Relaxed crystal structures

Y2(CN2)3 (R-3c), relaxed in r2SCAN+rVV10:
{"group": "R-3c", "cell": {"a": 6.412, "c": 29.776}, "sites": [["Y", "12c", 0, 0, 0.1636], ["C", "18e", 0.2937, 0, 0.25], ["N", "36f", 0.0061, 0.4125, 0.9554]]}

Ba4SnS5 (I4), relaxed in r2SCAN+rVV10:
{"group": "I4", "cell": {"a": 9.921, "c": 6.36}, "sites": [["Ba", "8c", 0.1002, 0.2979, 0], ["Sn", "2a", 0, 0, 0.4881], ["S", "2a", 0, 0, 0.0888], ["S", "8c", 0.0968, 0.2942, 0.499]]}

Ba4SnS5 (R-3m), relaxed in r2SCAN+rVV10:
{"group": "R-3m", "cell": {"a": 4.456, "c": 54.056}, "sites": [["Sn", "3a", 0, 0, 0], ["Ba", "6c", 0, 0, 0.2012], ["Ba", "6c", 0, 0, 0.3963], ["S", "6c", 0, 0, 0.0975], ["S", "6c", 0, 0, 0.3041], ["S", "3b", 0, 0, 0.5]]}

Ba4SnS5 (I4/m), relaxed in r2SCAN+rVV10:
{"group": "I4/m", "cell": {"a": 9.93, "c": 6.295}, "sites": [["Ba", "8h", 0.0993, 0.2974, 0], ["Sn", "2b", 0, 0, 0.5], ["S", "2a", 0, 0, 0], ["S", "8h", 0.0955, 0.2898, 0.5]]}

BaY2O4 (Pnma), relaxed in r2SCAN+rVV10:
{"group": "Pnma", "cell": {"a": 10.366, "b": 3.447, "c": 12.084}, "sites": [["Ba", "4c", 0.2472, 0.25, 0.1492], ["Y", "4c", 0.0744, 0.25, 0.389], ["Y", "4c", 0.0777, 0.25, 0.8909], ["O", "4c", 0.0707, 0.25, 0.5746], ["O", "4c", 0.2901, 0.25, 0.8399], ["O", "4c", 0.3833, 0.25, 0.5179], ["O", "4c", 0.4821, 0.25, 0.2829]]}

Bi2(SeO3)2(SeO4) (C2/c), relaxed in r2SCAN+rVV10:
{"group": "C2/c", "cell": {"a": 15.795, "b": 7.435, "c": 8.041, "beta": 112.98}, "sites": [["Bi", "8f", 0.182, 0.1469, 0.1516], ["Se", "4e", 0, 0.8897, 0.25], ["Se", "8f", 0.1238, 0.4262, 0.4657], ["O", "8f", 0.0179, 0.23, 0.9328], ["O", "8f", 0.0939, 0.0136, 0.31], ["O", "8f", 0.1284, 0.3746, 0.2636], ["O", "8f", 0.1895, 0.2665, 0.6111], ["O", "8f", 0.2058, 0.4001, 0.0198]]}

Ca2GeO4 (Pnma), relaxed in r2SCAN+rVV10:
{"group": "Pnma", "cell": {"a": 11.326, "b": 6.754, "c": 5.227}, "sites": [["Ca", "4a", 0, 0, 0], ["Ca", "4c", 0.2204, 0.25, 0.4913], ["Ge", "4c", 0.4036, 0.25, 0.9304], ["O", "4c", 0.0465, 0.25, 0.7127], ["O", "4c", 0.4072, 0.25, 0.2637], ["O", "8d", 0.1643, 0.5433, 0.2831]]}
